Relaxed surfaces of Ba4Ir2O9 (P-3m1)

Miller indices refer to the conventional cell with roughly a = 5.9 Å, c = 8.2 Å. A slab's termination, or an adsorbate's site, needn't be the most stable one. Unless it was free, the lattice is the bulk crystal's, which may come from another functional.

A (01-12) slab with C added as an adsorbate (12 Ba, 1 C, 6 Ir and 27 O atoms, net moment 10.9 μB), relaxed in RPBE with the first 29 atoms held:
46
Lattice="5.9628 0 0 0 13.2131 0 0 0 25.4627" pbc="T T F"
O 2.618 11.345 7.055
O 4.862 13.023 7.111
O 2.992 6.751 7.634
Ba 0.01 6.856 7.766
Ir 3.165 12.899 7.841
Ba 0.203 10.805 8.191
O 0.015 4.207 8.291
O 3.352 1.485 8.55
Ba 3.011 4.176 8.465
Ba 0.033 1.62 8.753
O 1.563 8.736 9.078
O 4.417 8.74 9.077
O 1.686 12.782 9.067
Ir 2.995 7.492 9.425
O 1.491 6.054 9.871
O 4.472 6.054 9.871
Ir 0 4.619 10.29
O 1.381 3.324 10.634
O 4.582 3.324 10.634
O 0 10.951 10.837
Ba 2.981 10.767 10.864
Ba 2.981 1.466 11.481
Ba 0 8.073 11.481
O 2.981 8.073 11.481
O 0 5.194 12.126
Ba 2.981 5.378 12.098
O 1.381 12.821 12.329
O 4.582 12.821 12.329
Ir 0 11.526 12.673
O 1.536 9.97 13.007
O 4.451 9.966 12.994
Ir 3.002 8.588 13.507
O 1.751 3.384 13.836
Ba 0.027 1.491 13.856
O 1.579 7.316 13.882
O 4.416 7.302 13.868
O 3.367 1.403 14.349
Ba 3.012 11.943 14.353
C 0.024 11.82 14.493
Ba 0.246 5.25 14.788
Ir 3.223 3.193 15.089
Ba 5.948 8.967 15.136
O 3.026 9.338 15.285
O 0.083 11.861 15.715
O 4.934 3.039 15.787
O 2.689 4.739 15.906

A (01-12) slab with C added as an adsorbate (12 Ba, 1 C, 6 Ir and 27 O atoms, net moment 10.4 μB), relaxed in RPBE with the first 29 atoms held:
46
Lattice="5.9628 0 0 0 13.2131 0 0 0 25.4627" pbc="T T F"
O 2.618 11.345 7.055
O 4.862 13.023 7.111
O 2.992 6.751 7.634
Ba 0.01 6.856 7.766
Ir 3.165 12.899 7.841
Ba 0.203 10.805 8.191
O 0.015 4.207 8.291
O 3.352 1.485 8.55
Ba 3.011 4.176 8.465
Ba 0.033 1.62 8.753
O 1.563 8.736 9.078
O 4.417 8.74 9.077
O 1.686 12.782 9.067
Ir 2.995 7.492 9.425
O 1.491 6.054 9.871
O 4.472 6.054 9.871
Ir 0 4.619 10.29
O 1.381 3.324 10.634
O 4.582 3.324 10.634
O 0 10.951 10.837
Ba 2.981 10.767 10.864
Ba 2.981 1.466 11.481
Ba 0 8.073 11.481
O 2.981 8.073 11.481
O 0 5.194 12.126
Ba 2.981 5.378 12.098
O 1.381 12.821 12.329
O 4.582 12.821 12.329
Ir 0 11.526 12.673
O 1.502 10.073 13.062
O 4.483 10.078 13.091
Ir 2.997 8.64 13.52
O 1.783 3.312 13.866
O 1.557 7.389 13.863
O 4.414 7.375 13.879
Ba 0.012 1.235 14.15
Ba 3.003 11.865 14.56
Ba 0.177 5.412 14.714
O 0.04 11.936 14.674
O 3.576 1.192 15.198
Ir 3.016 2.945 15.244
Ba 0.015 9.264 15.202
O 2.985 9.366 15.324
O 2.563 5.147 16.115
C 3.586 4.419 16.411
O 4.623 4.668 17.055

A (0001) slab (16 Ba, 8 Ir and 36 O atoms, net moment 16 μB), relaxed in r2SCAN:
60
Lattice="5.8545 0 0 0 10.1404 0 0 0 31.8788" pbc="T T F"
Ba 0 0.028 8.097
O 1.571 9.271 9.545
O 4.283 9.271 9.545
O 0 1.835 9.603
Ba 0 6.586 9.728
O 2.927 6.889 9.677
Ba 2.927 1.915 9.809
O 1.381 4.189 9.752
O 4.474 4.189 9.752
Ir 2.927 8.449 10.661
Ir 0 3.404 10.751
O 2.927 0.004 11.86
O 1.452 2.523 11.942
O 4.403 2.523 11.942
Ba 2.927 5.107 11.9
O 1.448 7.624 11.873
O 4.406 7.624 11.873
Ba 0 10.128 11.918
O 0 5.053 11.953
Ir 2.927 1.676 13.106
Ir 0 6.781 13.079
Ba 0 3.364 14.138
O 0 8.359 14.126
Ba 2.927 8.463 14.059
O 1.568 0.878 14.167
O 4.287 0.878 14.167
O 2.927 3.231 14.206
O 1.354 6.015 14.159
O 4.501 6.015 14.159
Ba 2.927 5.091 15.93
Ba 0 10.12 15.949
Ba 2.927 1.706 17.741
O 0 1.839 17.673
O 1.359 4.192 17.712
O 4.495 4.192 17.712
O 1.574 9.196 17.72
O 4.281 9.196 17.72
Ba 0 6.747 17.819
O 2.927 6.852 17.753
Ir 0 3.394 18.773
Ir 2.927 8.43 18.8
O 2.927 0.017 19.926
O 1.475 2.547 19.937
O 4.379 2.547 19.937
O 0 5.066 20.018
Ba 2.927 5.082 19.961
O 1.479 7.587 20.006
O 4.376 7.587 20.006
Ba 0 10.104 19.979
Ir 2.927 1.666 21.127
Ir 0 6.762 21.218
O 1.547 0.881 22.126
O 4.308 0.881 22.126
Ba 0 3.155 22.069
O 0 8.322 22.202
Ba 2.927 8.624 22.151
O 2.927 3.235 22.276
O 1.356 5.94 22.333
O 4.499 5.94 22.333
Ba 2.927 5.042 23.781

A (10-10) slab (12 Ba, 6 Ir and 27 O atoms, net moment 12 μB), relaxed in r2SCAN:
45
Lattice="5.8545 0 0 0 8.0394 0 0 0 31.0105" pbc="T T F"
O 0.667 0.852 7.622
Ir 5.58 2.051 8.457
O 3.814 1.942 8.638
Ba 0.311 6.243 8.578
O 2.681 6.102 8.768
O 0.376 3.454 9.429
Ba 3.056 4.108 10.072
Ba 3.113 7.917 10.441
O 0.273 7.956 10.637
O 4.664 5.746 11.351
O 1.548 5.667 11.556
O 3.025 2.164 12.115
Ba 0.176 2.191 12.152
Ir 0.166 6.781 12.166
O 4.535 8.007 12.933
O 1.604 7.963 13.067
Ir 3.086 1.167 13.765
O 0.046 5.8 13.794
Ba 3.099 5.783 13.829
O 1.742 2.269 14.535
O 4.451 2.292 14.453
Ba 0.156 0 15.505
O 3.148 0 15.505
Ba 0.166 4.02 15.505
O 1.742 5.77 16.475
O 4.451 5.748 16.557
O 0.046 2.239 17.217
Ba 3.099 2.256 17.181
Ir 3.086 6.873 17.245
O 1.604 0.076 17.944
O 4.535 0.032 18.078
Ir 0.166 1.258 18.844
Ba 0.176 5.849 18.858
O 3.025 5.876 18.895
O 1.548 2.373 19.455
O 4.664 2.294 19.66
O 0.273 0.083 20.373
Ba 3.113 0.123 20.569
Ba 3.056 3.932 20.939
O 0.376 4.585 21.582
O 2.681 1.937 22.243
Ba 0.311 1.796 22.432
O 3.814 6.097 22.372
Ir 5.58 5.988 22.554
O 0.667 7.188 23.388

A (01-11) slab (12 Ba, 6 Ir and 27 O atoms, net moment 12 μB), relaxed in r2SCAN with the first 18 atoms held:
45
Lattice="5.8545 0 0 -2.9273 9.5047 0 0 0 28.4134" pbc="T T F"
Ba 2.927 9.441 11.936
O 0 2.705 12.189
Ba 2.927 2.705 12.189
Ba 0 5.473 12.441
O 2.927 5.579 12.523
O 1.354 1.284 14.158
O 4.5 1.284 14.158
Ir 0 2.613 14.244
O 1.464 4.057 14.333
O 4.391 4.057 14.333
Ba 0 8.809 14.333
Ir 2.927 5.501 14.421
O -1.573 6.83 14.507
O 1.573 6.83 14.507
O 0 2.535 16.142
Ba 2.927 2.641 16.225
Ba 0 5.409 16.477
O 2.927 5.409 16.477
O 2.927 0.262 8.017
Ba 0 0.054 8.144
O 0 2.636 8.202
Ba 2.927 2.774 8.36
O -1.419 8.093 9.769
O 1.419 8.093 9.769
Ir 0 9.356 9.921
O 1.455 1.306 10.133
O 4.399 1.306 10.133
Ir 0 2.765 10.136
Ba 2.927 6.085 10.051
O 1.383 4.086 10.175
O 4.471 4.086 10.175
O 0 9.176 11.816
O 0 8.134 16.647
Ba 2.927 8.236 16.688
O -1.428 6.891 18.455
O 1.428 6.891 18.455
Ir 0 8.437 18.481
O 1.594 0.202 18.558
O 4.261 0.202 18.558
O 1.536 4.163 18.56
O 4.318 4.163 18.56
Ir 2.927 5.499 18.588
Ba 0 2.127 18.739
Ba 0 5.645 20.213
O 2.927 5.611 20.427

A (11-22) slab (20 Ba, 10 Ir and 45 O atoms, net moment 16 μB), relaxed in r2SCAN with the first 26 atoms held:
75
Lattice="9.9452 0 0 0 10.1404 0 0 0 27.4545" pbc="T T F"
O 8.32 1.817 11.647
Ba 8.283 6.76 11.62
Ir 3.826 1.69 11.996
O 2.158 0.908 12.456
O 2.029 5.978 12.633
O 4.776 0 12.687
Ba 9.748 0 12.687
O 7.523 4.162 12.741
Ba 4.776 5.07 12.687
O 7.394 9.232 12.918
Ir 5.725 8.45 13.378
O 1.231 8.324 13.727
Ba 1.268 3.38 13.754
O 3.914 2.535 13.87
O 3.914 7.605 13.87
Ba 6.56 1.69 13.986
O 6.596 6.887 14.013
Ir 2.103 6.76 14.362
O 0.434 5.978 14.822
O 0.305 0.908 14.999
Ba 3.052 0 15.053
O 3.052 5.07 15.053
Ba 8.025 5.07 15.053
O 5.799 9.232 15.108
O 5.67 4.162 15.285
Ir 4.002 3.38 15.745
Ba 3.397 10.001 7.912
O 5.677 5.926 7.992
O 0.012 7.002 8.01
Ba 8.056 5.103 8.119
O 1.984 3.366 8.506
O 8.684 10.006 8.608
O 1.32 9.37 8.713
O 4.886 8.461 9.002
Ir 9.552 8.477 8.987
O 7.156 2.745 9.216
Ba 4.457 3.575 9.155
O 7.624 7.515 9.323
Ir 5.645 6.839 9.621
Ba 0.706 1.798 9.728
Ba 1.524 5.339 9.965
O 3.915 6.127 10.054
O 3.795 0.934 10.166
Ba 6.533 0.077 10.339
O 9.128 4.249 10.443
O 6.474 5.153 10.432
O 0.196 8.331 10.737
Ir 7.436 3.4 10.992
O 2.912 3.281 11.411
Ba 2.982 8.476 11.373
O 5.677 7.657 11.481
O 5.649 2.533 11.551
Ba 9.635 8.622 15.897
O 9.486 3.298 16.024
O 2.225 7.573 16.066
O 2.188 2.458 16.202
O 4.868 1.818 16.438
Ba 4.744 6.667 16.489
Ir 0.334 1.729 16.747
O 8.515 1.088 17.108
Ba 1.386 5.277 17.407
O 3.957 4.174 17.476
O 1.145 0.13 17.627
Ba 6.242 9.909 17.599
O 8.826 5.701 17.843
O 6.746 7.297 17.877
O 3.665 9.659 18.117
O 0.535 2.75 18.439
Ba 8.086 3.399 18.371
Ir 2.046 8.732 18.459
Ba 3.015 1.947 18.626
Ir 8.452 7.485 18.589
O 2.931 7.21 18.821
O 0.378 7.825 18.773
O 7.976 9.058 19.378

A (11-20) slab (16 Ba, 8 Ir and 36 O atoms, net moment 16 μB), relaxed in r2SCAN:
60
Lattice="8.0394 0 0 0 10.1404 0 0 0 27.5091" pbc="T T F"
O 6.006 5.899 8.029
O 2.194 4.193 8.072
O 0.232 7.612 8.333
O 2.138 1.686 9.196
Ir 6.896 6.786 9.338
Ba 3.997 10.098 9.271
Ir 1.286 3.366 9.381
O 5.812 8.354 9.351
Ba 5.887 3.678 9.505
Ba 2.237 6.546 9.503
Ba 8.021 10.005 9.504
O 0.056 5.121 9.703
O 5.717 0.95 10.709
O 0.003 2.441 10.681
O 5.68 6.005 10.678
O 2.229 9.132 10.745
O 2.179 4.081 10.905
O 7.902 7.607 10.991
O 8.016 0.013 12.203
Ir 6.84 1.688 12.162
O 5.801 3.291 12.155
Ba 2.168 1.702 12.336
O 2.232 6.857 12.287
Ba 5.801 8.408 12.35
Ir 1.164 8.454 12.261
Ba 4.031 5.094 12.384
Ba 8.007 5.114 12.4
O 5.711 0.935 13.522
O 2.33 9.262 13.511
O 0.007 2.577 13.698
O 0.007 7.647 13.811
O 2.33 4.191 13.998
O 5.711 6.005 13.987
Ba 4.031 0.023 15.125
Ba 8.007 0.044 15.109
O 2.232 1.787 15.222
Ba 5.801 3.338 15.159
Ir 1.164 3.384 15.248
Ba 2.168 6.772 15.173
O 8.016 5.083 15.306
Ir 6.84 6.759 15.348
O 5.801 8.361 15.354
O 7.902 2.537 16.518
O 2.179 9.151 16.604
O 5.68 0.934 16.831
O 2.229 4.062 16.764
O 5.717 6.02 16.8
O 0.003 7.511 16.828
O 0.056 0.05 17.806
Ba 2.237 1.476 18.006
Ba 8.021 4.935 18.005
Ba 5.887 8.748 18.004
Ir 1.286 8.436 18.128
Ir 6.896 1.715 18.171
O 5.812 3.284 18.158
Ba 3.997 5.028 18.238
O 2.138 6.756 18.313
O 0.232 2.542 19.177
O 2.194 9.263 19.437
O 6.006 0.829 19.48

A (10-11) slab (12 Ba, 6 Ir and 27 O atoms, net moment 13 μB), relaxed in r2SCAN with the first 19 atoms held:
45
Lattice="5.8545 0 0 2.9273 9.5047 0 0 0 28.2031" pbc="T T F"
Ba 5.855 3.13 11.726
Ba 2.927 0.695 12.189
O 4.391 5.448 12.189
O 7.318 5.448 12.189
Ba 2.927 7.765 12.651
O 5.855 7.736 12.782
Ir 5.855 5.99 13.53
O 1.354 1.706 13.899
O 4.5 1.706 13.899
Ba 2.927 4.095 14.333
O 5.855 4.095 14.333
O 4.5 6.485 14.766
O 7.209 6.485 14.766
Ir 5.855 2.201 15.136
O 5.855 0.454 15.883
Ba 2.927 0.426 16.015
O 1.464 2.743 16.477
O 4.391 2.743 16.477
Ba 2.927 7.495 16.477
Ba 5.855 3.473 8.032
O 4.329 8.094 8.089
O 7.381 8.094 8.089
O 5.855 1.001 8.406
Ba 2.927 0.564 8.468
Ir 2.927 8.685 9.185
O 1.528 4.402 9.603
O 4.326 4.402 9.603
Ba 5.855 6.821 10.067
O 2.927 6.875 10.211
O 4.283 9.273 10.465
O 7.426 9.273 10.465
Ir 2.927 4.919 10.824
O 2.927 3.176 11.567
Ba 5.855 4.965 17.136
O 2.927 5.049 17.293
Ir 2.927 3.163 17.887
O 2.927 1.098 18.519
O 4.081 8.508 18.609
O 7.628 8.508 18.609
Ba 5.855 1.467 18.667
Ir 5.855 8.556 19.02
O 1.549 3.662 19.091
O 4.306 3.662 19.091
O 5.855 6.73 19.435
Ba 2.927 5.853 19.765
